Relaxed structures: P21/c ZrO2(110) on P212121 BaSiO3(001)

2 cells of ZrO2(110) on 3 of BaSiO3(001), with [1-10] along [110]; the film is strained by +1.1% and −2.3% in the plane and +0.8% along its normal. The learned potential PET-MAD placed the film on the substrate, for up to three pairs of terminations. DFT then relaxed up to 6 Å on each side of the interface, with the rest of the substrate held and the rest of the film rigid, and the same atoms of each slab alone.

The strained slab of P21/c ZrO2(110) alone (80 O and 40 Zr atoms), relaxed in r2SCAN+rVV10:
120
Lattice="4.5694 5.5765 0 -9.1388 5.5765 0 0 0 30.24" pbc="T T F"
O 0.22 1.852 6.78
O -2.143 3.358 6.752
O -4.349 4.64 6.78
O -6.712 6.146 6.752
O 0.993 6.253 6.936
O -3.577 9.041 6.936
O 3.072 4.458 7.043
O -1.498 7.246 7.042
Zr 2.13 2.616 7.116
Zr -2.44 5.404 7.116
Zr -4.146 2.568 7.247
Zr -8.716 5.356 7.247
Zr -0.932 2.772 8.372
O 0.918 3.675 8.36
Zr -5.501 5.56 8.372
O -3.652 6.463 8.36
Zr 1.816 5.51 8.57
Zr -2.753 8.298 8.57
O -1.549 4.801 8.747
O -6.118 7.589 8.748
O -0.756 0.657 8.844
O -5.325 3.445 8.844
O -3.017 2.146 8.953
O -7.587 4.934 8.953
O 0.566 5.789 10.332
O -4.003 8.577 10.332
O 2.806 4.329 10.388
O -1.764 7.117 10.388
O -0.763 3.107 10.499
O -5.332 5.895 10.499
Zr 0.193 7.944 10.618
Zr -4.376 10.732 10.618
Zr -1.542 5.05 10.819
Zr -6.111 7.838 10.819
O -3.324 4.097 11.017
O -7.894 6.885 11.017
O -1.125 0.721 11.839
O -5.694 3.509 11.839
Zr 1.695 5.298 12.119
Zr -2.875 8.086 12.119
Zr -0.076 2.409 12.321
Zr -4.646 5.197 12.321
O 0.839 7.222 12.414
O -3.73 10.01 12.414
O 1.911 3.23 12.543
O -2.658 6.018 12.543
O -0.415 4.583 12.575
O -4.984 7.372 12.575
O 0.825 1.256 14.028
O -1.416 2.691 13.995
O -3.744 4.044 14.028
O -5.985 5.48 13.995
Zr -1.757 4.866 14.248
O 1.896 5.63 14.156
Zr -6.326 7.654 14.248
O -2.674 8.418 14.156
Zr 1.042 7.552 14.452
Zr -3.527 10.341 14.452
O -0.708 6.554 14.732
O -5.277 9.342 14.732
O 1.462 3.206 15.507
O -3.107 5.994 15.507
Zr -0.288 2.206 15.787
Zr -4.857 4.995 15.787
Zr 2.51 4.894 15.99
Zr -2.059 7.682 15.99
O -1.143 4.13 16.082
O -5.713 6.919 16.082
O -0.071 0.139 16.211
O -2.397 1.492 16.243
O -4.641 2.927 16.211
O -6.967 4.28 16.243
O 1.171 5.176 17.663
O -1.157 6.529 17.696
O -3.399 7.965 17.663
O -5.727 9.317 17.696
O -0.087 2.538 17.825
O -4.657 5.326 17.825
Zr 0.83 7.351 17.916
Zr -3.739 10.139 17.916
Zr -0.94 4.461 18.12
Zr -5.51 7.249 18.12
O -2.691 3.462 18.4
O -7.26 6.25 18.4
O 4.077 5.662 19.21
O -0.493 8.45 19.21
Zr 2.292 4.708 19.414
Zr -2.278 7.496 19.414
Zr 0.56 1.814 19.618
Zr -4.009 4.602 19.618
O 1.513 6.646 19.74
O -3.056 9.434 19.74
O -2.056 5.429 19.85
O -6.626 8.217 19.85
O 0.183 3.97 19.906
O -4.386 6.758 19.906
O -0.793 2.03 21.287
O -5.362 4.819 21.287
O -3.053 3.519 21.393
O -7.622 6.308 21.393
O 2.315 4.962 21.488
O -2.255 7.751 21.488
Zr -1.065 4.246 21.675
Zr -5.634 7.034 21.675
O -0.155 6.074 21.89
Zr 1.689 6.986 21.87
O -4.724 8.862 21.89
Zr -2.88 9.774 21.87
Zr 0.33 1.615 22.989
Zr -4.239 4.404 22.989
Zr 3.199 4.359 23.121
Zr -1.371 7.147 23.121
O -2.323 5.309 23.199
O -6.892 8.097 23.199
O -0.254 3.505 23.322
O -4.823 6.293 23.322
O 2.9 6.402 23.495
O 0.529 7.911 23.462
O -1.67 9.191 23.495
O -4.04 10.699 23.462
